Relaxed structures from a DFT study of these cases:
- an O vacancy with 2 N in place of 2 O beside it near the interface of amorphous HfO2 on amorphous In2O3
- an O vacancy near the interface of amorphous HfO2 on amorphous In2O3

They can include metastable forms and reference structures, such as a clean host or a free molecule. Learned potentials proposed many of the starting structures, and made any amorphous part.

A periodic cell (Hf40In52N2O155, charge +2), relaxed in r2SCAN:
249
Lattice="11 0 0 0 11 0 0 0 26.2338" pbc="T T T"
O 10.874 9.518 0.006
Hf 7.708 8.163 0.23
Hf 5.543 5.53 0.311
O 9.515 7.188 0.293
O 5.819 9.505 0.259
O 10.95 4.596 0.416
O 3.848 6.49 0.506
O 1.037 0.866 0.572
In 1.771 5.712 0.614
In 9.812 0.254 0.668
O 7.706 0.906 0.76
O 2.686 3.714 0.981
O 2.768 9.729 1.115
In 5.693 0.384 1.394
In 0.731 2.926 1.405
In 4.275 8.329 1.394
O 3.751 1.321 1.586
O 6.45 7.215 1.603
O 8.654 9.395 1.651
O 9.877 2.02 1.915
In 10.729 8.367 1.895
In 7.896 2.899 2.041
O 5.543 4.649 2.084
O 1.522 7.291 2.078
In 2.1 0.192 2.465
O 6.071 2.056 2.646
In 4.17 3.108 2.695
O 0.97 4.787 2.889
O 8.161 4.733 3.145
O 0.185 10.213 3.059
O 5.583 10.209 3.22
O 1.329 1.993 3.296
In 7.475 9.285 3.316
In 6.311 6.064 3.447
O 4.28 7.495 3.385
In 10.109 5.387 3.579
O 10.011 7.492 3.709
In 2.348 6.47 3.78
In 10.256 1.5 3.963
O 8.22 2.036 4.082
O 3.477 4.56 4.155
O 7.119 7.665 4.449
O 2.657 10.603 4.51
In 6.306 1 4.587
O 4.308 2.05 4.648
In 1.566 3.631 4.648
O 10.4 3.498 4.842
In 4.219 9.087 4.824
O 7.889 10.497 4.933
In 0.769 9.62 5.03
O 2.227 8.082 5.24
In 8.134 3.761 5.309
O 6.307 5.12 5.393
O 1.287 5.623 5.554
In 8.897 7.595 5.586
O 10.723 0.513 5.715
O 9.184 5.572 5.657
In 4.744 3.76 5.828
O 5.084 10.73 6.125
In 3.193 0.907 6.15
O 6.662 2.5 6.197
O 1.835 2.603 6.447
O 10.336 8.91 6.457
O 4.579 7.962 6.623
In 9.001 10.599 6.658
In 10.751 4.909 6.884
In 2.602 6.767 6.954
In 5.965 6.395 7.168
O 7.553 7.936 7.151
O 4.125 5.24 7.258
O 4.213 2.374 7.475
In 0.344 1.647 7.59
O 9.798 3.165 7.642
O 1.891 10.943 7.65
In 5.723 9.43 7.81
In 6.046 1.476 7.902
O 7.416 10.848 8.035
O 1.49 5.016 8.152
O 10.137 0.14 8.409
O 9.853 6.094 8.446
In 2.946 3.65 8.542
O 1.562 7.708 8.47
O 7.208 5.201 8.604
In 0.405 9.392 8.593
O 4.737 0.003 9.017
In 8.197 7.259 9.063
O 5.916 7.765 9.065
O 1.54 2.18 9.432
In 8.933 3.908 9.424
In 2.719 0.36 9.644
In 0.626 6.164 9.631
O 9.571 8.849 9.634
O 6.607 2.366 9.682
In 8.675 10.935 9.973
In 6.033 4.394 10.143
O 4.032 4.114 10.205
O 1.402 9.974 10.451
O 9.418 1.97 10.616
O 10.538 4.593 10.553
O 6.801 10.136 10.83
In 5.624 0.879 10.904
In 5.647 8.078 11.089
In 0.466 2.806 11.198
O 7.833 7.376 11.176
O 3.57 7.442 11.252
O 3.645 1.01 11.449
O 7.828 4.336 11.351
O 0.447 7.201 11.412
O 5.673 5.916 11.582
O 1.773 4.633 11.788
In 9.646 8.281 11.756
In 3.682 5.374 11.95
In 2.013 8.603 11.902
O 9.204 10.341 11.983
In 8.394 2.658 12.438
O 6.801 1.319 12.554
In 0.029 5.479 12.704
O 1 1.448 12.847
In 7.436 5.936 12.757
O 10.313 3.567 13.027
O 5.893 8.875 13.056
In 7.334 10.383 13.141
In 3.107 2.028 13.184
O 4.497 3.558 13.215
O 9.353 6.777 13.361
O 0.279 8.917 13.4
In 10.495 10.843 13.508
O 3.171 8.985 13.601
O 9.301 1.51 14.06
O 1.768 3.63 14.292
O 7.332 3.674 14.327
N 4.24 6.099 14.397
N 5.806 6.225 14.463
O 8.881 9.459 14.549
Hf 0.181 2.514 14.649
O 0.712 6.202 14.609
Hf 4.805 8.168 14.581
O 3.734 0.658 14.735
Hf 5.388 4.171 14.903
Hf 10.454 7.889 15.079
In 2.274 10.095 15.065
O 6.963 0.402 15.165
O 0.605 0.374 15.274
Hf 2.398 5.243 15.284
Hf 8.058 2.193 15.637
O 9.785 3.564 15.725
O 6.525 8.552 15.702
O 1.282 8.392 15.876
O 3.65 3.658 15.965
O 8.992 6.432 16.12
Hf 5.055 0.78 16.258
O 5.995 2.562 16.349
O 3.785 8.934 16.327
Hf 8.083 10.005 16.423
O 9.222 0.775 16.614
Hf 7.08 6.856 16.596
O 0.947 2.4 16.657
O 5.739 5.281 16.829
O 9.96 9.124 16.799
O 1.868 5.103 17.177
Hf 9.4 4.723 17.274
O 6.199 10.622 17.431
Hf 0.144 0.75 17.458
O 8.105 3.209 17.529
O 3.636 1.074 17.621
Hf 2.607 3.132 17.666
Hf 2.258 8.393 17.671
O 7.773 8.317 17.857
O 1.47 10.252 17.943
Hf 6.322 3.946 18.131
O 0.471 7.381 18.176
O 7.691 5.605 18.334
O 4.464 3.32 18.607
O 10.679 4.447 18.728
Hf 9.849 8.606 18.813
O 8.473 10.381 18.777
O 1.544 1.678 18.997
O 10.115 1.557 19.062
O 2.968 6.663 19.134
Hf 6.553 9.694 19.142
Hf 1.121 5.847 19.406
O 5.79 7.861 19.4
O 3.222 9.159 19.37
Hf 2.976 0.196 19.455
O 2.193 3.993 19.596
O 5.033 10.849 19.898
O 9.076 7.194 19.955
O 6.119 4.484 20.144
Hf 0.258 2.928 20.157
O 10.482 9.877 20.242
Hf 7.148 6.425 20.273
Hf 8.96 0.588 20.429
Hf 3.984 7.635 20.52
O 7.23 1.816 20.594
Hf 4.123 3.606 20.568
O 0.551 7.393 20.716
O 3.633 1.69 20.869
O 7.218 10.24 21.059
O 0.275 4.895 21.178
O 8.44 5.133 21.303
O 1.898 10.765 21.251
O 9.605 2.48 21.35
O 5.457 6.664 21.519
Hf 5.683 0.772 21.602
Hf 0.84 9.105 21.754
Hf 7.473 3.491 21.86
O 3.235 4.801 21.911
Hf 9.906 6.526 21.884
O 1.115 2.478 21.986
O 7.793 7.593 22.008
O 2.788 8.041 22.064
O 5.399 2.834 22.174
O 9.347 0.119 22.377
O 10.011 8.522 22.655
O 4.266 10.906 22.729
Hf 2.491 1.063 22.833
Hf 8.062 9.562 22.9
Hf 1.336 4.442 23.025
O 6.461 4.803 23.188
O 0.641 6.437 23.229
Hf 10.24 1.776 23.311
Hf 6.492 6.821 23.412
O 6.798 0.337 23.503
O 8.236 2.798 23.541
Hf 4.443 4.433 23.616
O 6.164 8.852 23.641
O 2.998 2.86 23.774
O 1.155 9.037 23.837
O 0.823 0.606 23.85
O 9.198 6.285 23.911
O 10.779 3.654 24.005
O 4.579 6.459 24.009
Hf 2.623 7.32 24.047
O 2.526 5.234 24.481
Hf 5.027 10.308 24.556
Hf 10.469 7.879 24.715
O 8.576 9.018 24.807
O 3.148 0.47 24.863
O 3.513 8.94 24.936
O 9.356 1.113 25.035
Hf 7.434 1.785 25.126
In 9.392 4.734 25.309
O 6.912 6.562 25.422
O 4.981 3.904 25.497
O 5.485 1.149 25.573
O 1.259 7.349 25.618
Hf 1.764 10.146 25.557
In 3.543 2.284 25.87
O 7.835 3.607 26.193

A periodic cell (Hf40In52N2O155, charge +3, net moment 1 μB), relaxed in r2SCAN:
249
Lattice="11 0 0 0 11 0 0 0 26.2338" pbc="T T T"
O 10.862 9.466 0.023
Hf 7.707 8.123 0.229
Hf 5.546 5.484 0.34
O 9.516 7.148 0.316
O 5.834 9.471 0.262
O 10.954 4.541 0.46
In 1.818 5.611 0.534
In 9.782 0.186 0.646
O 1.056 0.781 0.559
O 3.851 6.438 0.583
O 7.715 0.854 0.744
O 2.692 3.631 0.986
O 2.695 9.571 1.192
In 0.735 2.796 1.265
In 5.738 0.34 1.396
In 4.349 8.302 1.408
O 3.783 1.238 1.591
O 6.445 7.209 1.646
O 8.629 9.352 1.684
O 9.88 1.955 1.874
In 10.649 8.371 1.914
In 7.923 2.897 2.04
O 5.579 4.598 2.109
O 1.47 7.223 2.094
In 2.117 0.161 2.46
O 6.111 2.015 2.64
In 4.19 3.054 2.687
O 1.086 5.079 2.849
O 8.265 4.805 2.901
O 0.184 10.218 3.051
O 1.374 2.049 3.212
O 5.59 10.178 3.237
In 6.514 5.948 3.436
O 4.253 7.548 3.406
In 7.452 9.209 3.359
In 10.125 5.393 3.55
O 10.074 7.509 3.767
In 10.29 1.496 3.903
In 2.455 6.491 3.862
O 8.262 2.106 4.112
O 3.518 4.522 4.151
O 7.192 7.576 4.494
O 2.642 10.614 4.504
In 6.337 0.997 4.572
O 4.338 2.018 4.641
In 1.612 3.653 4.62
O 10.499 3.52 4.66
In 4.216 9.112 4.844
O 7.887 10.506 4.912
In 0.76 9.616 5.021
O 2.228 8.104 5.291
O 6.422 5.021 5.395
In 8.281 3.627 5.561
O 9.234 5.51 5.614
O 1.351 5.611 5.574
O 10.701 0.523 5.673
In 8.972 7.54 5.667
In 4.802 3.73 5.809
In 3.185 0.899 6.138
O 6.68 2.409 6.234
O 5.077 10.713 6.168
O 1.819 2.61 6.427
O 10.351 8.943 6.471
O 4.602 7.936 6.612
In 8.973 10.595 6.647
In 10.796 4.966 6.926
In 2.642 6.782 7.014
In 6.011 6.369 7.104
O 4.177 5.218 7.22
O 7.561 7.922 7.166
O 4.201 2.347 7.449
O 9.655 3.163 7.405
In 0.321 1.616 7.517
O 1.869 10.938 7.62
In 5.991 1.388 7.89
In 5.699 9.365 7.852
O 1.543 5.054 8.142
O 7.386 10.781 8.066
O 10.041 6.451 8.219
O 10.101 0.151 8.38
In 2.923 3.616 8.474
O 7.295 5.17 8.555
O 1.679 7.737 8.577
In 0.388 9.346 8.557
In 8.26 7.197 9.04
O 4.687 10.984 9.039
O 5.894 7.673 9.072
In 8.729 3.549 9.339
O 1.472 2.194 9.358
In 2.654 0.399 9.63
O 6.641 2.397 9.605
In 0.617 6.126 9.642
O 9.566 8.874 9.649
In 8.621 10.842 9.963
O 4.052 4.124 10.108
O 10.413 4.444 10.122
In 6.043 4.481 10.106
O 1.34 10.021 10.436
O 9.324 1.85 10.623
In 5.569 0.855 10.873
O 6.686 10.052 10.85
In 0.344 2.85 11.103
O 7.894 7.333 11.13
In 5.675 8.034 11.104
O 7.8 4.289 11.31
O 3.596 1.203 11.381
O 0.452 7.176 11.405
O 3.558 7.443 11.382
O 1.643 4.686 11.57
O 5.666 5.914 11.633
In 3.608 5.367 11.755
In 9.678 8.293 11.758
In 1.968 8.647 11.858
O 9.08 10.307 12.01
In 8.278 2.626 12.442
O 6.712 1.251 12.518
In 7.598 5.922 12.681
O 0.925 1.53 12.771
In 0.111 5.514 12.816
O 10.222 3.642 12.919
In 3.025 2.215 13.125
O 5.928 8.695 13.127
O 4.276 3.897 13.233
In 7.256 10.326 13.172
O 0.268 9.026 13.325
O 9.488 6.847 13.357
In 10.479 10.942 13.369
O 3.183 9.223 13.475
O 9.234 1.527 14.026
O 7.152 3.45 14.244
O 1.627 3.733 14.215
Hf 0.064 2.577 14.618
N 6.751 5.926 14.58
Hf 4.641 8.31 14.6
O 8.797 9.349 14.611
O 3.667 0.914 14.662
O 0.707 6.273 14.69
N 4.003 6.303 14.845
Hf 5.362 4.291 14.908
In 2.206 10.347 14.873
O 6.888 0.332 15.149
Hf 10.43 7.95 15.088
O 0.499 0.487 15.207
Hf 2.277 5.217 15.449
Hf 7.931 2.179 15.647
O 9.662 3.598 15.673
O 1.322 8.564 15.719
O 6.264 8.423 15.797
O 3.557 3.691 15.985
Hf 4.952 0.678 16.246
O 3.798 9.513 16.17
O 5.893 2.543 16.346
O 9.201 6.492 16.27
Hf 8.092 10.022 16.447
Hf 7.139 6.804 16.527
O 9.149 0.792 16.602
O 0.869 2.475 16.645
O 5.663 5.333 16.815
O 10.05 9.249 16.828
Hf 9.394 4.711 17.314
Hf 0.057 0.81 17.438
O 1.845 5.147 17.36
O 8.039 3.204 17.509
Hf 2.192 8.631 17.509
O 6.234 10.663 17.461
O 3.615 1.107 17.654
Hf 2.586 3.072 17.724
O 7.838 8.358 17.784
O 1.444 10.37 17.912
Hf 6.262 3.955 18.096
O 0.663 7.502 18.216
O 7.671 5.588 18.295
O 4.422 3.359 18.612
O 10.667 4.461 18.774
Hf 9.879 8.614 18.805
O 8.507 10.374 18.8
O 1.498 1.646 18.997
O 10.065 1.59 19.052
Hf 6.585 9.671 19.133
O 3.197 9.072 19.26
Hf 1.218 5.84 19.428
O 5.85 7.835 19.398
Hf 2.959 0.163 19.478
O 3.159 6.317 19.555
O 2.15 3.9 19.656
O 9.085 7.179 19.924
O 4.999 10.741 19.932
O 6.13 4.459 20.133
Hf 0.243 2.929 20.172
Hf 7.162 6.397 20.26
O 10.508 9.865 20.252
Hf 8.956 0.575 20.446
O 7.222 1.782 20.608
Hf 4.108 3.64 20.579
Hf 4.05 7.664 20.568
O 0.55 7.37 20.736
O 3.657 1.679 20.838
O 7.224 10.216 21.06
O 0.293 4.878 21.213
O 1.928 10.725 21.247
O 8.45 5.106 21.302
O 9.6 2.457 21.369
O 5.494 6.639 21.548
Hf 5.667 0.749 21.59
Hf 0.845 9.073 21.768
Hf 7.473 3.464 21.858
Hf 9.914 6.5 21.876
O 1.105 2.442 22.017
O 3.211 4.716 22.011
O 7.82 7.559 22.014
O 2.803 8.039 22.096
O 5.391 2.819 22.178
O 9.348 0.086 22.386
O 10.023 8.492 22.673
O 4.262 10.889 22.742
Hf 2.485 1.033 22.856
Hf 8.066 9.527 22.898
Hf 1.331 4.409 23.055
O 6.477 4.755 23.218
Hf 10.248 1.743 23.31
O 0.639 6.404 23.27
Hf 6.52 6.772 23.42
O 6.794 0.294 23.502
O 8.239 2.754 23.533
Hf 4.463 4.374 23.646
O 6.171 8.803 23.647
O 0.824 0.548 23.844
O 3.01 2.794 23.833
O 9.192 6.248 23.925
O 1.164 8.985 23.86
O 4.591 6.401 24.034
O 10.785 3.606 24.056
Hf 2.641 7.28 24.051
O 2.513 5.193 24.546
Hf 5.035 10.268 24.546
Hf 10.476 7.827 24.722
O 8.58 8.979 24.817
O 3.146 0.384 24.895
O 9.365 1.077 25.033
O 3.535 8.875 24.972
Hf 7.442 1.745 25.112
In 9.39 4.696 25.329
O 4.985 3.861 25.539
O 6.908 6.523 25.455
O 5.493 1.104 25.57
Hf 1.778 10.049 25.579
O 1.281 7.327 25.656
In 3.578 2.207 25.876
O 7.838 3.556 26.182

A periodic cell (Hf40In52N2O155, charge +4), relaxed in r2SCAN:
249
Lattice="11 0 0 0 11 0 0 0 26.2338" pbc="T T T"
O 7.765 3.699 0.018
O 10.873 9.503 -0.001
O 9.54 7.16 0.287
Hf 7.713 8.126 0.255
O 5.791 9.416 0.309
O 10.986 4.58 0.426
Hf 5.745 5.399 0.359
In 1.861 5.648 0.506
O 4.005 6.343 0.466
O 1.02 0.85 0.576
In 9.795 0.229 0.693
O 7.693 0.909 0.77
O 2.706 3.669 0.978
O 2.744 9.728 1.085
In 4.127 8.222 1.3
In 5.691 0.308 1.431
In 0.738 2.901 1.406
O 3.76 1.276 1.599
O 6.647 7.018 1.598
O 8.663 9.387 1.643
O 9.876 2.002 1.938
In 10.801 8.301 1.857
O 1.662 7.25 1.985
In 7.887 2.859 2.082
O 5.614 4.536 2.136
In 2.104 0.164 2.467
O 6.088 1.968 2.689
In 4.2 3.042 2.709
O 0.999 4.758 2.895
O 0.217 10.142 3.029
O 8.193 4.676 3.186
O 1.332 1.955 3.298
O 4.34 7.449 3.319
In 7.504 9.247 3.316
O 5.614 10.177 3.285
In 6.327 6.017 3.465
In 10.133 5.344 3.566
In 2.395 6.404 3.726
O 10.089 7.455 3.692
In 10.272 1.48 3.978
O 8.242 1.993 4.128
O 3.519 4.512 4.142
O 7.146 7.627 4.448
O 2.673 10.552 4.505
In 6.329 0.942 4.617
In 1.617 3.588 4.628
O 4.31 1.996 4.665
In 4.257 9.041 4.781
O 10.446 3.468 4.874
O 7.917 10.441 4.944
In 0.782 9.539 4.987
O 2.269 8.025 5.18
In 8.147 3.725 5.325
O 6.331 5.071 5.404
O 1.334 5.584 5.529
In 8.919 7.557 5.566
O 10.745 0.448 5.704
O 9.207 5.541 5.656
In 4.778 3.693 5.827
In 3.203 0.849 6.139
O 6.671 2.452 6.229
O 5.102 10.688 6.163
O 1.85 2.581 6.458
O 10.364 8.848 6.454
O 4.593 7.912 6.606
In 9.013 10.538 6.655
In 10.799 4.822 6.803
In 2.621 6.727 6.903
In 5.961 6.337 7.149
O 7.547 7.898 7.141
O 4.116 5.182 7.21
In 0.338 1.585 7.547
O 4.215 2.293 7.491
O 9.806 3.112 7.613
O 1.898 10.899 7.641
In 5.705 9.358 7.821
In 6.043 1.391 7.912
O 1.47 4.997 8.135
O 7.426 10.765 8.064
O 10.144 0.071 8.399
In 2.909 3.598 8.443
O 9.813 5.982 8.422
O 1.607 7.682 8.448
In 0.455 9.373 8.547
O 7.192 5.164 8.585
In 8.204 7.233 9.016
O 5.905 7.693 9.102
O 4.728 10.904 9.054
In 9.009 3.994 9.325
O 1.515 2.143 9.381
In 0.58 6.192 9.548
In 2.721 0.351 9.617
O 9.652 8.748 9.643
O 6.522 2.276 9.718
In 8.675 10.826 9.949
O 4.048 4.248 10.037
In 6.061 4.317 10.12
O 1.435 9.93 10.437
O 9.44 1.842 10.576
O 10.614 4.578 10.561
In 5.574 0.785 10.921
O 6.801 10.067 10.876
In 0.4 2.69 11.124
O 7.912 7.248 11.122
In 5.767 7.952 11.142
O 7.901 4.201 11.198
O 3.601 1.166 11.38
O 0.576 7.081 11.434
O 3.654 7.361 11.501
In 9.716 8.179 11.75
In 3.638 5.297 11.769
O 5.769 5.78 11.816
O 1.852 4.243 11.927
In 2.043 8.597 11.9
O 9.175 10.227 11.989
In 8.39 2.513 12.313
O 6.734 1.292 12.58
In 7.696 5.708 12.638
In 0.102 5.354 12.685
O 0.906 1.397 12.841
In 2.934 2.245 13.037
O 10.226 3.505 13.003
O 6.016 8.748 13.081
O 4.3 3.811 13.236
In 7.348 10.358 13.152
O 9.399 6.683 13.33
O 0.28 8.88 13.371
In 10.493 10.815 13.433
O 3.236 9.319 13.456
O 9.188 1.44 14.024
O 7.234 3.8 14.225
O 1.59 3.598 14.395
N 4.851 6.236 14.569
O 0.651 6.29 14.584
Hf 4.749 8.421 14.569
O 8.929 9.384 14.648
O 3.666 1.043 14.682
Hf 0.044 2.43 14.682
Hf 5.295 4.043 14.912
N 3.685 6.585 14.881
In 2.291 10.381 14.929
O 6.909 0.323 15.147
Hf 10.534 7.992 15.145
O 0.492 0.358 15.262
Hf 2.072 5.173 15.447
Hf 7.942 2.207 15.573
O 9.679 3.56 15.682
O 6.466 8.421 15.727
O 1.451 8.547 15.809
O 3.582 3.868 16.054
O 3.982 9.654 16.112
Hf 4.937 0.596 16.248
O 9.129 6.499 16.205
O 5.916 2.521 16.266
O 5.967 5.306 16.544
Hf 8.135 10.091 16.474
O 9.135 0.881 16.597
O 0.858 2.334 16.695
Hf 7.251 6.952 16.75
O 10.109 9.401 16.916
Hf 9.386 4.687 17.286
O 1.542 5.029 17.295
Hf 0.028 0.693 17.515
O 8.02 3.206 17.488
O 6.283 10.662 17.474
O 3.609 1.135 17.643
Hf 2.553 3.051 17.735
Hf 2.144 8.472 17.684
O 7.941 8.423 17.864
Hf 6.284 4.004 18.054
O 0.462 7.429 18.082
O 1.414 10.262 18.092
O 7.692 5.604 18.351
O 4.435 3.413 18.57
O 10.553 4.451 18.815
O 8.504 10.45 18.835
Hf 9.916 8.675 18.916
O 1.52 1.667 19.042
O 2.908 6.714 19.044
O 10.076 1.596 19.084
O 5.864 7.83 19.249
O 3.377 9.199 19.184
Hf 6.59 9.719 19.183
Hf 1.085 5.83 19.365
Hf 2.99 0.207 19.496
O 2.169 3.997 19.59
O 5.061 10.847 19.947
O 9.003 7.281 19.971
O 6.119 4.492 20.101
Hf 0.235 2.939 20.191
Hf 7.139 6.423 20.32
O 10.485 9.976 20.327
Hf 3.985 7.681 20.407
Hf 8.95 0.627 20.502
O 7.231 1.837 20.648
Hf 4.155 3.623 20.569
O 0.458 7.482 20.577
O 3.654 1.71 20.862
O 7.239 10.251 21.099
O 0.295 4.929 21.164
O 1.944 10.748 21.246
O 8.474 5.131 21.278
O 9.607 2.499 21.405
O 5.428 6.76 21.439
Hf 5.699 0.789 21.652
Hf 0.838 9.117 21.759
Hf 7.484 3.517 21.89
O 3.244 4.793 21.891
Hf 9.898 6.545 21.884
O 2.769 8.072 21.935
O 1.126 2.492 21.99
O 7.785 7.563 22.062
O 5.401 2.86 22.189
O 9.328 0.152 22.453
O 10.003 8.533 22.654
Hf 2.494 1.084 22.848
O 4.265 10.93 22.757
Hf 8.074 9.573 22.941
Hf 1.346 4.45 23.005
O 6.431 4.88 23.107
O 0.728 6.499 23.109
Hf 10.236 1.804 23.369
Hf 6.388 6.891 23.408
O 6.799 0.384 23.542
O 8.221 2.869 23.598
Hf 4.436 4.441 23.618
O 6.153 8.912 23.631
O 3.004 2.869 23.772
O 1.162 9.063 23.816
O 0.822 0.624 23.859
O 9.326 6.268 23.921
O 4.49 6.497 23.874
O 10.798 3.688 24.008
Hf 2.589 7.338 23.968
O 2.515 5.238 24.483
Hf 5.005 10.312 24.585
Hf 10.472 7.889 24.717
O 8.582 9.012 24.825
O 3.141 0.484 24.867
O 3.496 8.933 24.928
O 9.348 1.181 25.091
Hf 7.406 1.812 25.158
In 9.409 4.748 25.354
O 6.906 6.577 25.354
O 5.044 3.861 25.455
Hf 1.742 10.173 25.547
O 5.48 1.111 25.623
O 1.268 7.323 25.578
In 3.575 2.273 25.881

A periodic cell (Hf40In52N2O155, charge +4), relaxed in r2SCAN:
249
Lattice="11 0 0 0 11 0 0 0 26.2338" pbc="T T T"
O 10.889 9.477 0.004
Hf 7.721 8.134 0.244
O 9.532 7.128 0.266
O 5.842 9.449 0.251
O 0.015 4.568 0.419
Hf 5.608 5.469 0.352
O 3.914 6.443 0.498
O 1.072 0.816 0.567
In 1.822 5.695 0.617
In 9.841 0.221 0.654
O 7.739 0.87 0.752
O 2.737 3.68 0.974
O 2.808 9.68 1.102
In 5.736 0.323 1.4
In 0.784 2.893 1.407
In 4.305 8.274 1.425
O 3.792 1.266 1.579
O 6.527 7.143 1.637
O 8.679 9.331 1.674
O 9.926 1.982 1.893
In 10.746 8.316 1.909
In 7.942 2.834 2.059
O 5.583 4.582 2.112
O 1.557 7.263 2.089
In 2.147 0.137 2.463
O 6.109 1.995 2.653
In 4.2 3.039 2.705
O 1.027 4.755 2.898
O 8.233 4.66 3.129
O 0.21 10.179 3.057
O 5.635 10.13 3.224
O 1.392 1.941 3.287
O 4.293 7.448 3.399
In 7.509 9.158 3.351
In 6.45 5.935 3.469
In 10.157 5.33 3.606
In 2.379 6.408 3.796
O 10.05 7.452 3.753
In 10.317 1.406 3.92
O 8.274 1.924 4.079
O 3.515 4.471 4.175
O 7.165 7.552 4.512
O 2.686 10.51 4.5
In 6.347 0.905 4.564
O 4.346 1.94 4.65
In 1.595 3.576 4.656
O 10.449 3.405 4.792
In 4.244 9 4.857
In 0.785 9.525 5.013
O 7.883 10.386 4.971
O 2.248 8.007 5.287
In 8.254 3.59 5.391
O 6.384 4.979 5.411
O 1.303 5.551 5.574
O 10.745 0.429 5.695
O 9.213 5.468 5.656
In 8.946 7.493 5.673
In 4.8 3.647 5.814
In 3.209 0.813 6.125
O 6.706 2.36 6.204
O 5.108 10.63 6.187
O 1.862 2.539 6.465
O 10.368 8.852 6.483
O 4.598 7.849 6.657
In 9.015 10.53 6.656
In 10.762 4.869 6.936
In 2.605 6.688 6.999
In 5.988 6.27 7.123
O 4.145 5.125 7.236
O 7.525 7.836 7.202
In 0.341 1.542 7.521
O 4.23 2.249 7.476
O 9.698 3.048 7.46
O 1.9 10.846 7.624
In 6.029 1.288 7.842
In 5.733 9.256 7.868
O 7.432 10.697 8.102
O 1.508 4.973 8.17
O 10.026 6.378 8.243
O 10.155 0.045 8.403
In 2.922 3.545 8.433
O 7.261 5.097 8.588
O 1.691 7.645 8.614
In 0.409 9.254 8.568
O 4.749 10.869 9.047
In 8.246 7.105 9.058
O 5.896 7.594 9.172
In 8.721 3.475 9.285
O 1.508 2.11 9.378
In 2.697 0.287 9.584
O 6.648 2.308 9.585
In 0.588 6.073 9.667
O 9.577 8.775 9.691
In 8.676 10.751 9.959
O 4.047 4.11 10.095
In 6.034 4.389 10.132
O 10.354 4.417 10.152
O 1.384 9.938 10.475
O 9.369 1.767 10.599
In 5.638 0.77 10.836
O 6.754 9.981 10.948
In 0.347 2.832 11.046
O 7.898 7.182 11.166
In 5.734 7.932 11.209
O 3.655 1.092 11.314
O 7.789 4.149 11.262
O 0.452 7.12 11.495
O 3.596 7.389 11.524
O 1.623 4.626 11.551
In 3.566 5.335 11.702
In 9.644 8.213 11.778
O 5.706 5.776 11.885
In 1.996 8.62 11.949
O 9.13 10.265 12.037
In 8.348 2.502 12.355
O 6.698 1.247 12.56
In 7.68 5.676 12.693
O 0.942 1.577 12.8
O 10.182 3.635 12.905
In 0.139 5.462 12.881
In 3.017 2.121 12.955
O 4.165 3.832 13.17
O 5.928 8.626 13.208
In 7.248 10.285 13.18
O 9.338 6.78 13.425
O 0.255 8.963 13.427
In 10.48 10.907 13.427
O 3.226 9.285 13.543
O 9.266 1.57 14.04
O 7.237 3.82 14.199
O 1.482 4 14.272
Hf 0.124 2.614 14.611
O 8.812 9.444 14.618
O 3.696 1.173 14.678
O 0.57 6.397 14.731
Hf 5.253 4.111 14.777
Hf 4.669 8.37 14.778
In 2.355 10.49 14.963
N 5.456 6.184 15.131
Hf 10.388 8.021 15.095
O 0.539 0.436 15.195
O 6.947 0.486 15.167
Hf 7.998 2.292 15.6
Hf 2.146 5.438 15.592
O 9.713 3.659 15.691
N 2.818 7.495 15.83
O 1.663 8.498 15.753
O 6.428 8.722 15.797
O 3.549 3.991 15.974
O 4.097 9.883 16.057
Hf 5.011 0.723 16.249
O 5.917 2.717 16.244
O 9.075 6.56 16.161
Hf 8.121 10.178 16.476
O 9.194 0.934 16.59
O 0.937 2.399 16.589
O 5.632 5.619 16.564
Hf 7.176 7.059 16.56
O 10.13 9.336 16.799
Hf 9.374 4.789 17.286
O 1.506 5.02 17.341
Hf 0.129 0.753 17.453
O 8.007 3.312 17.493
O 6.339 10.851 17.518
O 3.679 1.246 17.653
Hf 2.553 3.105 17.706
Hf 2.249 8.358 17.749
O 7.888 8.453 17.795
O 1.536 10.304 17.891
Hf 6.231 4.111 17.982
O 0.498 7.442 18.118
O 7.566 5.721 18.198
O 4.397 3.58 18.524
O 10.511 4.483 18.83
Hf 9.896 8.675 18.839
O 8.548 10.435 18.781
O 1.521 1.683 18.956
O 10.116 1.582 19.052
O 2.935 6.668 19.137
Hf 6.595 9.752 19.158
O 5.846 7.894 19.323
O 3.332 9.171 19.268
Hf 2.99 0.209 19.442
Hf 1.079 5.826 19.422
O 2.141 3.979 19.599
O 9.047 7.242 19.89
O 5.049 10.846 19.917
O 6.177 4.465 20.029
Hf 0.238 2.939 20.174
Hf 7.156 6.435 20.266
O 10.525 9.924 20.258
Hf 8.975 0.62 20.455
Hf 4.157 3.637 20.547
Hf 4.014 7.652 20.489
O 7.253 1.81 20.614
O 0.506 7.434 20.657
O 3.648 1.73 20.798
O 7.261 10.241 21.048
O 0.288 4.911 21.188
O 8.466 5.141 21.245
O 1.948 10.756 21.208
O 9.607 2.499 21.364
O 5.468 6.667 21.447
Hf 5.707 0.787 21.616
Hf 7.508 3.498 21.848
Hf 0.858 9.115 21.763
O 3.254 4.788 21.88
Hf 9.899 6.542 21.889
O 1.121 2.48 21.976
O 7.808 7.573 22.001
O 2.788 8.052 21.998
O 5.415 2.858 22.131
O 9.359 0.13 22.39
O 10.019 8.53 22.649
O 4.273 10.936 22.724
Hf 2.497 1.072 22.834
Hf 8.078 9.569 22.913
Hf 1.345 4.439 23.028
O 6.471 4.827 23.127
O 0.671 6.457 23.192
Hf 10.248 1.786 23.331
Hf 6.492 6.831 23.418
O 6.81 0.339 23.488
O 8.23 2.796 23.536
Hf 4.457 4.434 23.606
O 6.166 8.863 23.592
O 0.833 0.6 23.823
O 3.021 2.855 23.759
O 1.175 9.034 23.827
O 9.233 6.272 23.898
O 4.57 6.473 23.917
O 10.788 3.669 24.005
Hf 2.629 7.318 24.017
O 2.551 5.232 24.461
Hf 5.036 10.297 24.548
Hf 10.489 7.871 24.716
O 8.579 8.995 24.808
O 3.157 0.46 24.858
O 3.532 8.93 24.9
O 9.373 1.121 25.04
Hf 7.45 1.796 25.141
In 9.427 4.768 25.366
O 6.903 6.554 25.409
O 5.031 3.889 25.467
O 5.513 1.12 25.578
O 1.291 7.33 25.606
Hf 1.794 10.12 25.573
In 3.59 2.259 25.871
O 7.854 3.61 26.209
